Relaxed structures: Pm-3m LaSn3(110) on Im-3m W(110)

2 cells of LaSn3(110) on 9 of W(110), with [1-1-1] along [1-15]; the film is strained by −0.9% and −0.9% in the plane and +1.1% along its normal. The learned potential PET-MAD placed the film on the substrate, for up to three pairs of terminations. DFT then relaxed up to 6 Å on each side of the interface, with the rest of the substrate held and the rest of the film rigid, and the same atoms of each slab alone.

The interface (8 La, 24 Sn and 54 W atoms), relaxed in r2SCAN+rVV10:
86
Lattice="-2.7356 -7.7376 0 8.2069 0 0 0 0 38.4" pbc="T T F"
W -1.823 -6.445 6.606
W 0.913 -6.445 6.606
W 3.648 -6.445 6.606
W 0.001 -3.866 6.606
W 2.737 -3.866 6.606
W 5.472 -3.866 6.606
W 1.825 -1.287 6.606
W 4.56 -1.287 6.606
W 7.296 -1.287 6.606
W -2.734 -7.736 8.757
W 0.001 -7.736 8.757
W 2.737 -7.736 8.757
W -0.911 -5.157 8.757
W 1.825 -5.157 8.757
W 4.561 -5.157 8.757
W 0.913 -2.578 8.757
W 3.649 -2.578 8.757
W 6.384 -2.578 8.757
W -1.824 -6.448 10.985
W 0.912 -6.448 10.985
W 3.647 -6.448 10.985
W 0 -3.869 10.985
W 2.736 -3.869 10.985
W 5.471 -3.869 10.985
W 1.824 -1.29 10.985
W 4.559 -1.29 10.985
W 7.295 -1.29 10.985
W -2.734 -7.736 13.225
W 2.739 -7.735 13.217
W -0.913 -5.157 13.22
W 1.822 -5.159 13.22
W 4.56 -5.156 13.22
W 0.915 -2.579 13.221
W 3.647 -2.576 13.214
W 6.382 -2.576 13.221
W 2.737 0 13.223
W 3.658 -6.436 15.449
W 2.739 -3.87 15.443
W 5.462 -3.858 15.443
W 4.561 -1.289 15.442
W 0.908 -6.454 15.455
W -1.824 -6.444 15.463
W -0.01 -3.864 15.453
W 1.832 -1.291 15.452
W 7.306 -1.283 15.459
W 2.762 -7.697 17.607
W 1.796 -5.173 17.634
W -0.964 -5.109 17.63
W 0.931 -2.565 17.648
W 3.653 -2.573 17.625
W 0.005 -7.726 17.714
W 4.557 -5.154 17.7
W 6.367 -2.597 17.678
W 0.053 -0.043 17.673
Sn 2.446 -3.704 19.949
Sn 4.638 -1.229 19.9
Sn 4.275 -6.813 19.984
Sn 0.092 -5.867 19.996
Sn -0.43 -2.07 20.072
La 5.491 -4.112 21.263
La 1.965 -0.699 21.75
Sn 2.205 -6.359 21.932
Sn 2.341 -3.537 23.317
Sn 4.842 -1.613 23.426
Sn 4.963 -7.198 23.535
Sn -0.661 -5.448 23.547
La 2.158 -6.373 25.107
Sn 4.894 -4.438 25.107
La -0.578 -2.504 25.107
Sn 2.158 -0.57 25.107
Sn 4.894 -7.34 26.816
Sn -0.578 -5.405 26.816
Sn 2.158 -3.471 26.816
Sn 4.894 -1.537 26.816
Sn 2.16 -6.382 28.403
La 4.889 -4.439 28.397
Sn -0.576 -2.513 28.403
La 2.153 -0.57 28.397
Sn 5.034 -7.24 30.345
Sn -0.726 -5.51 30.347
Sn 2.299 -3.371 30.345
Sn 4.745 -1.641 30.347
La 2.156 -6.372 31.578
La -0.58 -2.504 31.578
Sn 4.893 -4.443 31.952
Sn 2.157 -0.574 31.952

The strained slab of Pm-3m LaSn3(110) alone (8 La and 24 Sn atoms), relaxed in r2SCAN+rVV10:
32
Lattice="-2.7356 -7.7376 0 8.2069 0 0 0 0 25.6" pbc="T T F"
Sn 4.765 -7.425 6.893
Sn -0.308 -5.208 6.893
Sn 2.029 -3.556 6.893
Sn 5.163 -1.339 6.893
Sn 2.228 -6.317 8.298
Sn -0.507 -2.448 8.298
La 4.964 -4.382 8.56
La 2.228 -0.513 8.56
Sn 4.993 -7.264 10.166
Sn -0.535 -5.369 10.166
Sn 2.257 -3.395 10.166
Sn 4.936 -1.5 10.166
La 2.229 -6.317 11.82
Sn 4.965 -4.383 11.82
La -0.507 -2.448 11.82
Sn 2.229 -0.514 11.82
Sn 4.965 -7.284 13.529
Sn -0.507 -5.35 13.529
Sn 2.229 -3.416 13.529
Sn 4.965 -1.481 13.529
Sn 2.231 -6.327 15.117
La 4.96 -4.383 15.11
Sn -0.505 -2.458 15.117
La 2.224 -0.514 15.11
Sn 5.105 -7.184 17.058
Sn -0.655 -5.455 17.061
Sn 2.369 -3.316 17.058
Sn 4.816 -1.586 17.061
La 2.227 -6.317 18.291
La -0.509 -2.448 18.291
Sn 4.964 -4.387 18.666
Sn 2.228 -0.519 18.666

The interface (8 La, 24 Sn and 54 W atoms), relaxed in r2SCAN+rVV10:
86
Lattice="-2.7356 -7.7376 0 8.2069 0 0 0 0 40.32" pbc="T T F"
W -1.823 -6.445 7.265
W 0.913 -6.445 7.265
W 3.648 -6.445 7.265
W 0.001 -3.866 7.265
W 2.737 -3.866 7.265
W 5.472 -3.866 7.265
W 1.825 -1.287 7.265
W 4.56 -1.287 7.265
W 7.296 -1.287 7.265
W -2.734 -7.736 9.416
W 0.001 -7.736 9.416
W 2.737 -7.736 9.416
W -0.911 -5.157 9.416
W 1.825 -5.157 9.416
W 4.561 -5.157 9.416
W 0.913 -2.578 9.416
W 3.649 -2.578 9.416
W 6.384 -2.578 9.416
W -1.824 -6.448 11.644
W 0.912 -6.448 11.644
W 3.647 -6.448 11.644
W 0 -3.869 11.644
W 2.736 -3.869 11.644
W 5.471 -3.869 11.644
W 1.824 -1.29 11.644
W 4.559 -1.29 11.644
W 7.295 -1.29 11.644
W -0.915 -5.161 13.872
W 1.828 -5.161 13.88
W 4.557 -5.161 13.883
W 0.916 -2.579 13.875
W 3.648 -2.578 13.885
W 6.378 -2.583 13.879
W -0.003 -0.009 13.874
W 2.74 -0.001 13.885
W 5.469 -0.004 13.879
W -1.843 -6.455 16.083
W 0.918 -6.457 16.102
W 3.65 -6.458 16.11
W 0.01 -3.86 16.08
W 2.758 -3.871 16.119
W 5.462 -3.868 16.127
W 1.831 -1.289 16.116
W 7.287 -1.293 16.1
W 4.56 -1.296 16.153
W -0.904 -5.16 18.174
W 1.88 -5.205 18.286
W 0.921 -2.605 18.283
W 2.676 -0.037 18.331
W 8.171 -0.04 18.299
W 2.727 -7.726 18.353
W 4.559 -5.144 18.373
W 3.629 -2.6 18.398
W 6.432 -2.538 18.362
Sn -1.824 -6.354 20.463
Sn 0.413 -4.395 20.467
Sn 3.992 -0.653 20.727
Sn 5.351 -3.406 20.759
La 3.253 -5.826 21.469
La 0.744 -1.543 21.539
Sn 3.377 -2.839 23.119
Sn -2.103 -6.582 23.416
Sn 0.666 -4.664 23.433
Sn 6.247 -0.768 23.396
Sn 3.362 -5.686 24.861
Sn 0.642 -1.86 24.892
La 0.653 -7.712 24.983
La 6.025 -3.695 25.023
Sn -2.114 -6.667 26.655
Sn 0.622 -4.732 26.655
Sn 3.357 -2.798 26.655
Sn 6.093 -0.864 26.655
Sn 0.62 -7.65 28.313
La 3.321 -5.718 28.274
Sn 6.091 -3.781 28.313
La 0.585 -1.849 28.274
Sn -2.059 -6.626 29.886
Sn 3.412 -2.757 29.886
Sn 0.827 -4.581 30.142
Sn 6.298 -0.713 30.142
La 0.634 -7.618 31.567
La 6.106 -3.749 31.567
Sn 3.419 -5.651 32.087
Sn 0.683 -1.782 32.087
Sn 0.744 -4.635 33.123
Sn 6.215 -0.766 33.123

The strained slab of Pm-3m LaSn3(110) alone (8 La and 24 Sn atoms), relaxed in r2SCAN+rVV10:
32
Lattice="-2.7356 -7.7376 0 8.2069 0 0 0 0 26.88" pbc="T T F"
Sn -1.86 -6.55 6.947
Sn 0.536 -4.854 6.886
Sn 0.646 -7.576 8.353
Sn 6.216 -3.845 8.353
La 3.411 -5.684 8.547
La 0.711 -1.867 8.547
Sn 3.504 -2.755 10.028
Sn -1.985 -6.637 10.1
Sn 0.652 -4.772 10.1
Sn 6.251 -0.812 10.226
Sn 3.393 -5.669 11.786
Sn 0.724 -1.894 11.786
La 0.665 -7.657 11.882
La 6.143 -3.797 11.881
Sn -2.041 -6.676 13.506
Sn 0.695 -4.741 13.506
Sn 3.431 -2.807 13.506
Sn 6.167 -0.872 13.506
La 3.395 -5.727 15.125
La 0.659 -1.858 15.125
Sn 0.693 -7.658 15.164
Sn 6.165 -3.79 15.164
Sn -1.985 -6.634 16.736
Sn 3.486 -2.765 16.736
Sn 0.9 -4.59 16.993
Sn 6.371 -0.721 16.993
La 0.708 -7.626 18.417
La 6.179 -3.758 18.417
Sn 3.493 -5.66 18.938
Sn 0.757 -1.791 18.938
Sn 0.817 -4.644 19.974
Sn 6.288 -0.775 19.974

The interface (8 La, 24 Sn and 54 W atoms), relaxed in r2SCAN+rVV10:
86
Lattice="-2.7356 -7.7376 0 8.2069 0 0 0 0 38.4" pbc="T T F"
W -1.823 -6.445 6.589
W 0.913 -6.445 6.589
W 3.648 -6.445 6.589
W 0.001 -3.866 6.589
W 2.737 -3.866 6.589
W 5.472 -3.866 6.589
W 1.825 -1.287 6.589
W 4.56 -1.287 6.589
W 7.296 -1.287 6.589
W -2.734 -7.736 8.74
W 0.001 -7.736 8.74
W 2.737 -7.736 8.74
W -0.911 -5.157 8.74
W 1.825 -5.157 8.74
W 4.561 -5.157 8.74
W 0.913 -2.578 8.74
W 3.649 -2.578 8.74
W 6.384 -2.578 8.74
W -1.824 -6.448 10.968
W 0.912 -6.448 10.968
W 3.647 -6.448 10.968
W 0 -3.869 10.968
W 2.736 -3.869 10.968
W 5.471 -3.869 10.968
W 1.824 -1.29 10.968
W 4.559 -1.29 10.968
W 7.295 -1.29 10.968
W 2.732 -7.736 13.198
W -0.908 -5.159 13.206
W 1.82 -5.157 13.204
W 4.564 -5.159 13.201
W 0.912 -2.582 13.203
W 3.65 -2.582 13.206
W 6.379 -2.58 13.203
W 0.004 -0.001 13.198
W 2.743 -0.005 13.204
W -1.808 -6.451 15.425
W 3.636 -6.438 15.412
W -0.005 -3.865 15.444
W 2.741 -3.875 15.427
W 5.478 -3.871 15.45
W 1.839 -1.306 15.431
W 7.281 -1.286 15.415
W 0.909 -6.449 15.464
W 4.561 -1.29 15.46
W -0.001 -0.024 17.519
W 1.801 -5.154 17.634
W 4.529 -5.191 17.623
W 0.926 -2.571 17.605
W 3.659 -2.597 17.643
W 2.76 -7.684 17.658
W -0.944 -5.159 17.678
W 6.44 -2.537 17.667
W 2.711 -0.062 17.704
Sn 0.371 -6.129 20.002
Sn 5.865 -4.17 19.994
Sn 4.785 -1.288 19.974
La 5.3 -7.493 20.391
La 2.575 -3.746 20.484
Sn -0.218 -2.756 22.003
Sn 2.631 -6.572 22.142
Sn 2.475 -0.841 22.07
Sn 5.244 -7.648 23.687
La -0.25 -5.682 23.664
Sn 2.499 -3.754 23.736
La 5.23 -1.843 23.653
Sn 2.459 -6.686 25.314
Sn 5.195 -4.752 25.314
Sn -0.277 -2.817 25.314
Sn 2.459 -0.883 25.314
La 5.195 -7.653 27.023
Sn -0.277 -5.719 27.023
La 2.459 -3.785 27.023
Sn 5.195 -1.85 27.023
Sn 2.436 -6.702 28.659
Sn 5.222 -4.733 28.658
Sn -0.299 -2.833 28.659
Sn 2.487 -0.864 28.658
La -0.281 -5.717 30.337
La 5.19 -1.848 30.337
Sn 5.193 -7.655 30.482
Sn 2.457 -3.786 30.482
Sn 2.651 -6.543 31.9
Sn 5.004 -4.886 31.909
Sn -0.084 -2.674 31.9
Sn 2.268 -1.017 31.909

The strained slab of Pm-3m LaSn3(110) alone (8 La and 24 Sn atoms), relaxed in r2SCAN+rVV10:
32
Lattice="-2.7356 -7.7376 0 8.2069 0 0 0 0 25.6" pbc="T T F"
Sn -0.256 -5.733 6.946
Sn 5.215 -1.864 6.946
La 5.215 -7.667 7.258
La 2.479 -3.798 7.258
Sn 2.349 -6.792 8.548
Sn -0.387 -2.923 8.548
Sn 5.345 -4.673 8.551
Sn 2.609 -0.804 8.551
Sn 5.218 -7.665 10.482
La -0.254 -5.731 10.483
Sn 2.482 -3.797 10.482
La 5.218 -1.862 10.483
Sn 2.483 -6.698 12.068
Sn 5.219 -4.763 12.068
Sn -0.252 -2.829 12.068
Sn 2.483 -0.894 12.068
La 5.219 -7.665 13.777
Sn -0.252 -5.73 13.777
La 2.483 -3.796 13.777
Sn 5.219 -1.862 13.777
Sn 2.46 -6.713 15.413
Sn 5.247 -4.744 15.412
Sn -0.275 -2.844 15.413
Sn 2.511 -0.875 15.412
La -0.256 -5.728 17.09
La 5.215 -1.859 17.09
Sn 5.217 -7.666 17.236
Sn 2.482 -3.797 17.236
Sn 2.676 -6.554 18.653
Sn 5.028 -4.897 18.662
Sn -0.06 -2.685 18.653
Sn 2.292 -1.028 18.662
